Relaxed structures from a DFT study of interstitial F at the 90° Shockley partial in Ge (Fd-3m)

They can include metastable forms and reference structures, such as a clean host or a free molecule. Learned potentials proposed many of the starting structures, and made any amorphous part.

The defect in the dipole's cell (FGe576), relaxed in r2SCAN:
577
Lattice="19.6782 -19.7375 0.0104 21.9969 19.7375 -0.0297 0 0 16.0607" pbc="T T T"
Ge 20.529 -16.856 0.012
Ge 22.806 -16.017 0.012
Ge 22.707 -13.56 0.01
Ge 18.083 -12.723 0.013
Ge 24.984 -12.693 0.007
Ge 11.008 -10.29 0.014
Ge 18.035 -10.259 0.009
Ge 24.952 -10.252 0.004
Ge 20.355 -9.446 0.009
Ge 20.374 -6.985 0.008
Ge 27.266 -6.997 -0.004
Ge 15.73 -6.157 0.002
Ge 22.696 -6.166 0.005
Ge 29.575 -6.198 0.018
Ge 8.612 -6.144 0.005
Ge 29.602 -3.754 0.026
Ge 36.322 -3.789 -0.014
Ge 15.828 -3.688 0.002
Ge 22.79 -3.705 0.004
Ge 3.831 -2.878 0.016
Ge 18.199 -2.879 0.002
Ge 25.119 -2.888 -0.005
Ge 18.513 -0.426 0.007
Ge 1.139 0.414 0.029
Ge 7.681 2.917 -0.007
Ge 21.139 2.87 -0.004
Ge 14.358 3.02 0.013
Ge 23.483 3.702 -0.007
Ge 16.659 3.767 0
Ge 30.635 6.103 0.015
Ge 16.721 6.203 0.004
Ge 23.603 6.163 -0.006
Ge 19.025 7.009 -0.005
Ge 25.944 6.975 -0.005
Ge 25.98 9.444 -0.007
Ge 12.161 9.458 -0.014
Ge 19.046 9.457 -0.002
Ge 14.459 10.258 0.023
Ge 21.35 10.283 -0.011
Ge 28.312 10.263 0.004
Ge 21.315 12.74 -0.012
Ge 28.289 12.741 -0.011
Ge 16.718 13.512 -0.014
Ge 23.62 13.563 -0.016
Ge 23.526 16.024 -0.016
Ge 18.898 16.831 -0.015
Ge 3.503 -0.415 0.079
Ge 7.953 0.45 0.067
Ge 14.432 12.691 0.059
Ge 31.91 -2.972 0.166
Ge 13.924 0.642 0.271
Ge 32.467 -0.62 0.688
Ge 11.605 0.65 1.3
Ge 34.777 -0.611 1.737
Ge 11.046 3.002 1.838
Ge 12.196 -6.081 1.944
Ge 12.233 -3.576 1.871
Ge 24.319 0.4 1.939
Ge 8.723 7.068 1.936
Ge 17.09 -16.855 2.021
Ge 19.376 -16.012 2.025
Ge 19.252 -13.556 2.02
Ge 26.133 -13.526 1.999
Ge 14.565 -12.756 2.02
Ge 21.551 -12.733 2.017
Ge 14.524 -10.267 2.012
Ge 21.506 -10.278 2.013
Ge 28.38 -10.248 1.983
Ge 30.693 -9.494 2.002
Ge 9.836 -9.435 2.024
Ge 16.861 -9.448 2.021
Ge 23.806 -9.449 2.014
Ge 30.682 -7.076 2.011
Ge 16.879 -6.972 2.023
Ge 23.82 -7.002 2.013
Ge 9.844 -6.926 2.009
Ge 19.222 -6.165 2.019
Ge 26.126 -6.196 2.006
Ge 26.192 -3.752 2.007
Ge 5.034 -3.688 2.029
Ge 19.32 -3.7 2.022
Ge 28.497 -2.983 2.045
Ge 35.216 -3.005 2.012
Ge 21.666 -2.877 2.011
Ge 7.355 -2.828 2.039
Ge 14.674 -2.815 1.989
Ge 28.689 -0.544 1.961
Ge 21.95 -0.422 1.99
Ge 17.487 0.426 2.038
Ge 39.384 0.416 1.988
F 33.07 2.684 2.007
Ge 4.279 2.886 2.013
Ge 17.715 2.882 2.012
Ge 24.629 2.853 1.991
Ge 27.017 3.645 1.985
Ge 20.034 3.707 2.007
Ge 34.725 3.733 1.984
Ge 6.521 3.769 1.978
Ge 13.274 3.899 1.994
Ge 27.115 6.126 1.993
Ge 20.143 6.164 2.003
Ge 34.199 6.156 1.992
Ge 13.301 6.304 2.009
Ge 29.473 6.929 2.037
Ge 15.61 7.038 2.012
Ge 22.462 6.996 2.002
Ge 29.504 9.433 2.01
Ge 15.612 9.465 2.025
Ge 22.498 9.458 2
Ge 17.904 10.283 2.006
Ge 24.819 10.28 1.998
Ge 17.866 12.727 2.005
Ge 24.795 12.747 1.996
Ge 20.153 13.556 1.998
Ge 27.115 13.581 1.998
Ge 20.056 16.006 1.992
Ge 22.335 16.846 1.99
Ge 22.03 19.308 2.001
Ge 32.968 -6.276 2.105
Ge 15.176 -0.385 2.081
Ge 4.677 0.434 2.085
Ge 31.109 2.618 2.121
Ge 32.951 -3.85 2.168
Ge 7.09 -0.356 2.193
Ge 30.953 0.205 2.419
Ge 11.744 -0.358 3.602
Ge 35.78 0.349 3.832
Ge 11.129 -2.764 3.907
Ge 38.192 -0.439 3.938
Ge 9.893 3.855 3.859
Ge 9.878 6.277 3.92
Ge 20.537 -16.851 4.035
Ge 22.811 -16.01 4.032
Ge 15.759 -13.57 4.034
Ge 22.702 -13.56 4.025
Ge 18.075 -12.74 4.028
Ge 24.987 -12.729 4.018
Ge 11.007 -10.296 4.026
Ge 18.033 -10.275 4.025
Ge 24.942 -10.287 4.017
Ge 20.352 -9.458 4.023
Ge 27.234 -9.471 4
Ge 13.34 -9.426 4.013
Ge 20.374 -6.997 4.022
Ge 27.229 -7.046 4.013
Ge 13.351 -6.921 3.984
Ge 29.539 -6.318 4.018
Ge 22.691 -6.171 4.02
Ge 8.68 -6.056 4.027
Ge 15.713 -6.128 4.029
Ge 29.557 -3.916 4.035
Ge 36.334 -3.766 4.041
Ge 22.784 -3.715 4.017
Ge 15.784 -3.647 4.034
Ge 8.671 -3.535 4.018
Ge 3.802 -2.887 4.027
Ge 18.177 -2.863 4.032
Ge 25.103 -2.897 4.014
Ge 3.484 -0.423 4.034
Ge 25.312 -0.44 3.992
Ge 1.159 0.423 4.012
Ge 20.862 0.415 4.035
Ge 27.623 0.353 3.954
Ge 28.086 2.794 4.047
Ge 14.296 2.909 3.977
Ge 21.153 2.87 4.012
Ge 7.63 3.016 4.013
Ge 16.605 3.715 4.015
Ge 23.498 3.698 4.003
Ge 37.919 3.703 4.024
Ge 16.699 6.168 4.017
Ge 23.615 6.165 4.003
Ge 33.001 6.931 4.032
Ge 19.008 6.987 4.009
Ge 25.959 6.98 4.001
Ge 12.164 7.073 4.013
Ge 19.036 9.439 4.008
Ge 12.155 9.491 4.022
Ge 25.999 9.46 4
Ge 14.467 10.248 4.04
Ge 21.339 10.272 4.009
Ge 28.336 10.296 4.011
Ge 21.307 12.729 4.006
Ge 28.337 12.792 3.999
Ge 16.718 13.527 4.022
Ge 23.609 13.553 4.002
Ge 23.506 16.01 3.997
Ge 18.904 16.846 3.999
Ge 18.492 -0.41 4.086
Ge 14.035 0.449 4.059
Ge 35.625 2.824 4.064
Ge 30.635 6.095 4.074
Ge 14.448 12.67 4.076
Ge 31.786 -3.015 4.193
Ge 30.513 3.598 4.249
Ge 8.055 0.627 4.297
Ge 31.199 -0.676 4.751
Ge 10.365 0.64 5.337
Ge 28.884 -0.662 5.767
Ge 39.365 0.408 5.948
Ge 10.928 2.981 5.866
Ge 19.242 -13.564 6.042
Ge 26.131 -13.512 6.04
Ge 14.569 -12.735 6.036
Ge 21.544 -12.74 6.036
Ge 14.533 -10.259 6.018
Ge 21.498 -10.284 6.034
Ge 28.388 -10.261 6.002
Ge 23.8 -9.46 6.025
Ge 30.687 -9.464 6.039
Ge 9.837 -9.441 6.038
Ge 16.866 -9.444 6.03
Ge 16.889 -6.975 6.025
Ge 23.811 -7.014 6.028
Ge 30.678 -7.045 6.049
Ge 9.844 -6.936 6.03
Ge 19.23 -6.167 6.028
Ge 26.116 -6.213 6.021
Ge 12.191 -6.089 6.009
Ge 26.165 -3.779 6.025
Ge 5.018 -3.71 6.023
Ge 19.333 -3.707 6.027
Ge 12.219 -3.587 5.98
Ge 28.467 -3.041 6.016
Ge 21.677 -2.878 6.028
Ge 35.167 -2.922 6.027
Ge 7.319 -2.824 6.015
Ge 34.895 -0.453 5.953
Ge 21.966 -0.426 6.038
Ge 24.295 0.417 6.023
Ge 4.284 2.897 6.03
Ge 17.7 2.875 6.026
Ge 24.605 2.87 6.026
Ge 13.236 3.744 5.993
Ge 20.029 3.7 6.017
Ge 26.969 3.684 6.039
Ge 34.327 3.679 6.033
Ge 6.532 3.792 6.042
Ge 13.27 6.189 6.004
Ge 20.14 6.161 6.017
Ge 27.106 6.154 6.017
Ge 34.245 6.151 6.025
Ge 8.738 7.046 5.956
Ge 15.575 6.993 6.026
Ge 22.463 6.985 6.013
Ge 15.594 9.433 6.044
Ge 22.497 9.448 6.013
Ge 29.496 9.455 6.026
Ge 17.895 10.252 6.017
Ge 24.819 10.266 6.01
Ge 17.868 12.694 6.014
Ge 24.79 12.733 6.006
Ge 20.148 13.557 6.011
Ge 27.107 13.562 6.006
Ge 20.06 16.015 6.01
Ge 22.342 16.85 6.007
Ge 22.05 19.316 5.983
Ge 17.08 -16.864 6.066
Ge 19.367 -16.023 6.051
Ge 32.977 -6.269 6.091
Ge 32.95 -3.848 6.149
Ge 14.628 -2.814 6.067
Ge 6.809 -0.386 6.125
Ge 4.507 0.43 6.066
Ge 17.314 0.43 6.095
Ge 32.007 2.784 6.149
Ge 29.462 6.968 6.057
Ge 14.89 -0.346 6.199
Ge 32.614 0.376 6.433
Ge 10.23 -0.39 7.613
Ge 10.851 -2.802 7.913
Ge 27.928 0.339 7.862
Ge 36.04 0.38 7.929
Ge 9.898 3.841 7.907
Ge 22.809 -16.017 8.049
Ge 15.748 -13.563 8.049
Ge 22.707 -13.56 8.043
Ge 18.065 -12.734 8.048
Ge 24.984 -12.693 8.039
Ge 11.011 -10.293 8.046
Ge 18.027 -10.267 8.043
Ge 24.952 -10.252 8.036
Ge 13.348 -9.451 8.027
Ge 20.348 -9.449 8.041
Ge 27.252 -9.435 8.01
Ge 13.377 -6.963 8
Ge 20.373 -6.987 8.041
Ge 27.267 -6.997 8.028
Ge 15.729 -6.157 8.034
Ge 22.696 -6.165 8.038
Ge 8.612 -6.144 8.036
Ge 36.32 -3.793 8.012
Ge 8.528 -3.667 8.024
Ge 15.828 -3.688 8.034
Ge 22.795 -3.704 8.038
Ge 3.831 -2.879 8.047
Ge 18.198 -2.878 8.035
Ge 25.126 -2.882 8.031
Ge 18.512 -0.426 8.04
Ge 25.503 -0.437 7.963
Ge 38.345 -0.436 7.987
Ge 20.842 0.419 8.022
Ge 28.204 2.806 7.983
Ge 35.538 2.819 8.039
Ge 7.684 2.917 8.022
Ge 21.139 2.87 8.031
Ge 14.357 3.02 8.043
Ge 23.482 3.703 8.034
Ge 37.843 3.709 8.031
Ge 16.657 3.768 8.03
Ge 30.653 6.088 8.043
Ge 16.72 6.205 8.034
Ge 23.606 6.164 8.026
Ge 9.871 6.263 7.964
Ge 33.001 6.939 8.026
Ge 12.168 7.037 8.007
Ge 19.024 7.01 8.026
Ge 25.949 6.974 8.029
Ge 25.982 9.444 8.023
Ge 12.162 9.457 8.017
Ge 19.045 9.458 8.029
Ge 21.349 10.284 8.02
Ge 28.314 10.263 8.037
Ge 21.314 12.74 8.018
Ge 28.29 12.74 8.02
Ge 16.718 13.51 8.014
Ge 23.619 13.564 8.015
Ge 23.525 16.024 8.016
Ge 18.893 16.835 8.014
Ge 20.534 -16.856 8.057
Ge 29.574 -6.197 8.051
Ge 29.603 -3.753 8.062
Ge 3.502 -0.416 8.111
Ge 1.138 0.414 8.064
Ge 7.954 0.449 8.098
Ge 30.622 3.587 8.074
Ge 14.459 10.256 8.053
Ge 14.432 12.688 8.089
Ge 31.913 -2.988 8.188
Ge 13.923 0.642 8.301
Ge 32.476 -0.647 8.716
Ge 11.604 0.649 9.33
Ge 34.788 -0.629 9.756
Ge 12.232 -3.577 9.901
Ge 11.046 3.001 9.868
Ge 26.135 -13.526 10.029
Ge 21.548 -12.731 10.047
Ge 14.508 -10.295 10.041
Ge 21.508 -10.275 10.044
Ge 28.381 -10.249 10.013
Ge 30.694 -9.496 10.033
Ge 23.81 -9.44 10.045
Ge 30.683 -7.078 10.041
Ge 23.832 -6.99 10.044
Ge 9.844 -6.926 10.039
Ge 26.141 -6.173 10.037
Ge 12.197 -6.081 9.973
Ge 26.228 -3.721 10.039
Ge 35.217 -3.018 10.041
Ge 21.668 -2.876 10.042
Ge 14.673 -2.815 10.019
Ge 28.797 -0.458 9.995
Ge 21.956 -0.421 10.021
Ge 24.327 0.405 9.97
Ge 39.372 0.417 10.02
Ge 4.289 2.885 10.043
Ge 17.71 2.883 10.042
Ge 24.65 2.857 10.02
Ge 34.177 3.535 10.034
Ge 27.048 3.643 10.016
Ge 20.028 3.709 10.037
Ge 6.528 3.77 10.008
Ge 13.274 3.898 10.025
Ge 27.128 6.125 10.023
Ge 34.17 6.055 10.024
Ge 20.143 6.166 10.033
Ge 13.301 6.303 10.039
Ge 15.609 7.038 10.043
Ge 22.462 6.998 10.031
Ge 8.724 7.068 9.967
Ge 29.508 9.427 10.04
Ge 22.497 9.459 10.031
Ge 17.903 10.285 10.037
Ge 24.819 10.28 10.028
Ge 17.864 12.728 10.036
Ge 24.795 12.747 10.026
Ge 20.151 13.557 10.028
Ge 27.115 13.58 10.028
Ge 20.051 16.007 10.021
Ge 22.33 16.846 10.021
Ge 22.021 19.308 10.032
Ge 17.06 -16.856 10.055
Ge 19.355 -16.014 10.056
Ge 19.247 -13.557 10.051
Ge 14.513 -12.791 10.052
Ge 16.845 -9.46 10.052
Ge 9.839 -9.435 10.055
Ge 16.875 -6.981 10.053
Ge 32.969 -6.28 10.135
Ge 19.219 -6.169 10.05
Ge 5.035 -3.689 10.06
Ge 19.32 -3.702 10.052
Ge 28.54 -2.918 10.077
Ge 7.356 -2.828 10.07
Ge 15.174 -0.385 10.112
Ge 4.679 0.433 10.116
Ge 17.484 0.426 10.068
Ge 31.715 2.758 10.145
Ge 29.489 6.922 10.066
Ge 15.611 9.466 10.057
Ge 32.952 -3.857 10.196
Ge 7.091 -0.357 10.223
Ge 31.089 0.354 10.446
Ge 11.743 -0.358 11.633
Ge 11.129 -2.765 11.937
Ge 35.761 0.35 11.862
Ge 9.896 3.854 11.891
Ge 20.546 -16.851 12.05
Ge 24.989 -12.727 12.047
Ge 24.945 -10.284 12.046
Ge 27.236 -9.467 12.029
Ge 13.338 -9.427 12.04
Ge 27.233 -7.04 12.041
Ge 13.351 -6.923 12.014
Ge 29.543 -6.31 12.045
Ge 22.694 -6.168 12.049
Ge 22.793 -3.711 12.044
Ge 8.671 -3.536 12.049
Ge 25.114 -2.889 12.04
Ge 25.338 -0.433 12.014
Ge 38.177 -0.44 11.969
Ge 1.157 0.422 12.039
Ge 27.651 0.377 11.971
Ge 35.5 2.822 12.009
Ge 14.294 2.909 12.009
Ge 21.151 2.871 12.037
Ge 7.633 3.015 12.043
Ge 16.603 3.716 12.046
Ge 23.495 3.699 12.021
Ge 37.826 3.687 12.022
Ge 16.699 6.168 12.048
Ge 23.617 6.166 12.031
Ge 9.878 6.277 11.951
Ge 33.001 6.928 12.038
Ge 19.007 6.988 12.04
Ge 25.962 6.98 12.026
Ge 12.164 7.072 12.044
Ge 19.035 9.44 12.039
Ge 26 9.459 12.029
Ge 21.338 10.273 12.039
Ge 28.338 10.295 12.038
Ge 21.305 12.729 12.035
Ge 28.337 12.79 12.029
Ge 23.608 13.553 12.031
Ge 23.505 16.01 12.026
Ge 18.899 16.847 12.03
Ge 22.818 -16.008 12.055
Ge 15.741 -13.582 12.05
Ge 22.704 -13.559 12.053
Ge 18.061 -12.748 12.055
Ge 11.01 -10.3 12.056
Ge 18.027 -10.281 12.052
Ge 20.348 -9.459 12.052
Ge 20.375 -6.998 12.05
Ge 8.68 -6.057 12.057
Ge 15.712 -6.129 12.058
Ge 29.566 -3.905 12.06
Ge 36.331 -3.769 12.075
Ge 15.784 -3.648 12.064
Ge 3.801 -2.888 12.057
Ge 18.176 -2.863 12.06
Ge 3.482 -0.424 12.063
Ge 18.491 -0.41 12.114
Ge 14.034 0.448 12.09
Ge 20.86 0.416 12.061
Ge 28.158 2.806 12.06
Ge 30.649 6.081 12.106
Ge 12.155 9.49 12.052
Ge 14.466 10.249 12.073
Ge 14.446 12.671 12.11
Ge 16.716 13.526 12.055
Ge 31.794 -3.006 12.219
Ge 30.607 3.578 12.182
Ge 8.056 0.626 12.327
Ge 31.226 -0.655 12.751
Ge 10.364 0.639 13.368
Ge 28.903 -0.653 13.78
Ge 10.928 2.981 13.898
Ge 17.087 -16.865 14.03
Ge 14.534 -10.258 14.044
Ge 28.388 -10.259 14.031
Ge 26.12 -6.208 14.049
Ge 12.192 -6.09 14.038
Ge 12.218 -3.587 14.011
Ge 28.475 -3.03 14.04
Ge 7.319 -2.824 14.045
Ge 34.893 -0.451 13.989
Ge 24.297 0.417 14.038
Ge 39.362 0.405 13.972
Ge 24.602 2.87 14.039
Ge 13.235 3.744 14.026
Ge 20.029 3.7 14.044
Ge 26.964 3.685 14.021
Ge 13.27 6.189 14.035
Ge 20.14 6.161 14.046
Ge 27.104 6.154 14.046
Ge 34.246 6.151 14.037
Ge 8.738 7.047 13.986
Ge 22.463 6.985 14.041
Ge 22.497 9.447 14.042
Ge 17.894 10.252 14.049
Ge 24.819 10.266 14.039
Ge 17.868 12.695 14.047
Ge 24.79 12.733 14.035
Ge 20.148 13.556 14.042
Ge 27.107 13.562 14.035
Ge 20.06 16.013 14.038
Ge 22.342 16.849 14.036
Ge 22.048 19.315 14.011
Ge 19.372 -16.022 14.052
Ge 19.244 -13.563 14.062
Ge 26.131 -13.512 14.069
Ge 14.569 -12.734 14.056
Ge 21.545 -12.739 14.063
Ge 21.5 -10.283 14.061
Ge 23.802 -9.458 14.053
Ge 30.687 -9.463 14.068
Ge 9.836 -9.442 14.063
Ge 16.867 -9.443 14.057
Ge 16.89 -6.975 14.053
Ge 23.815 -7.011 14.057
Ge 30.679 -7.043 14.076
Ge 9.843 -6.937 14.06
Ge 32.975 -6.261 14.124
Ge 19.23 -6.167 14.056
Ge 26.172 -3.773 14.052
Ge 5.017 -3.71 14.053
Ge 19.333 -3.706 14.054
Ge 21.678 -2.877 14.053
Ge 35.167 -2.92 14.064
Ge 14.628 -2.815 14.097
Ge 21.968 -0.425 14.061
Ge 4.507 0.43 14.095
Ge 17.314 0.43 14.124
Ge 4.285 2.897 14.056
Ge 17.7 2.874 14.055
Ge 34.325 3.679 14.053
Ge 6.532 3.792 14.071
Ge 15.575 6.993 14.057
Ge 29.46 6.967 14.073
Ge 15.594 9.433 14.075
Ge 29.495 9.455 14.055
Ge 32.946 -3.837 14.183
Ge 6.809 -0.386 14.155
Ge 14.89 -0.346 14.229
Ge 32.002 2.787 14.169
Ge 32.609 0.381 14.464
Ge 10.23 -0.39 15.645
Ge 10.85 -2.801 15.944
Ge 27.909 0.321 15.878
Ge 9.896 3.842 15.938
Ge 27.253 -9.435 16.039
Ge 13.376 -6.963 16.031
Ge 25.487 -0.442 15.985
Ge 38.356 -0.441 16.019
Ge 20.844 0.418 16.048
Ge 36.051 0.367 15.966
Ge 28.126 2.797 15.99
Ge 35.676 2.826 15.968
Ge 30.518 3.604 16.016
Ge 37.947 3.729 16.018
Ge 9.87 6.263 15.994
Ge 32.997 6.94 16.031
Ge 12.168 7.038 16.038
Ge 15.77 -13.549 16.063
Ge 13.349 -9.452 16.054
Ge 8.528 -3.667 16.054
